Relaxed point defects in CaY2Co2Si3O12 (I41/acd)

Each is one defect in a periodic cell, named by the atoms that it adds and removes. Nearby atoms may have rearranged, and its site needn't be the most stable one. Unless it was free, the lattice is the bulk crystal's, which may come from another functional.

One O vacancy (Ca4Co8O47Si12Y8), relaxed in r2SCAN+U:
79
Lattice="6.0418 6.0418 -6.0608 6.0418 6.0418 6.0608 6.0418 -6.0418 6.0608" pbc="T T T"
O 7.134 3.715 -3.525
Y 7.526 6.015 -3.037
O 9.494 4.973 -2.379
O 5.574 5.47 -2.01
Ca 6.036 3.032 -1.527
O 8.459 2.541 -1.101
O 3.645 3.511 -1.105
O 9.668 8.583 -1.108
O 7.986 6.469 -0.677
O 11.374 4.119 -0.499
Si 9.068 1.489 -0.002
Y 3.014 1.566 -0.003
Y 9.059 4.49 0.001
Si 9.06 7.529 -0.008
Co 12.026 0.031 0.149
O 5.333 1.947 0.479
O 6.747 4.108 0.471
O 11.387 10.152 0.489
O 7.981 0.435 0.646
O 1.924 -0.42 0.677
O 10.137 6.469 0.656
O 9.707 2.534 1.089
Si 6.043 3.027 1.503
Ca 12.11 3.118 1.504
Si 12.09 9.061 1.51
O 5.57 -0.616 1.924
O 12.565 5.446 1.922
O 9.466 -1.084 2.331
O 3.456 1.083 2.355
O 8.632 4.974 2.373
O 7.128 2.325 2.524
O 4.966 3.735 2.532
O 11.005 8.357 2.531
Si 10.608 0.05 2.866
Co 9.066 -3.008 3.024
Si 4.52 0.008 3.019
Y 7.536 0.004 3.028
Co 3.026 3.02 3.02
Co 9.069 3.02 3.019
Si 7.566 6.047 3.044
Y 10.609 6.058 3.03
Si 13.621 6.051 3.024
O 7.124 -2.328 3.536
O 13.123 2.278 3.47
O 11.004 3.745 3.512
O 9.499 1.08 3.644
O 14.676 4.965 3.684
O 8.629 7.131 3.701
O 5.565 0.627 4.116
O 12.567 6.66 4.123
O 6.518 5.452 4.154
Si 12.075 3.011 4.527
Ca 6.057 3.05 4.535
Si 6.034 -3.025 4.554
O 8.445 3.516 4.956
O 7.993 -0.414 5.388
O 10.124 5.629 5.406
O 16.193 6.464 5.408
O 12.797 4.087 5.547
O 6.713 -4.103 5.615
O 11.373 1.943 5.565
Si 9.075 -1.472 6.045
Co 6.042 0.022 6.043
Co 12.081 0.003 6.029
Y 9.078 1.56 6.029
Y 15.092 4.484 6.063
Si 9.048 4.563 6.062
Co 12.081 6.043 6.054
O 6.75 1.948 6.536
O 10.152 -0.416 6.708
O 8.453 -2.517 7.149
O 14.485 2.531 7.153
O 9.673 3.511 7.152
Ca 12.089 3.019 7.575
O 12.565 0.61 7.989
O 8.642 1.079 8.42
Y 10.628 0.002 9.095
Co 9.07 3.018 9.084
O 11.002 2.312 9.585
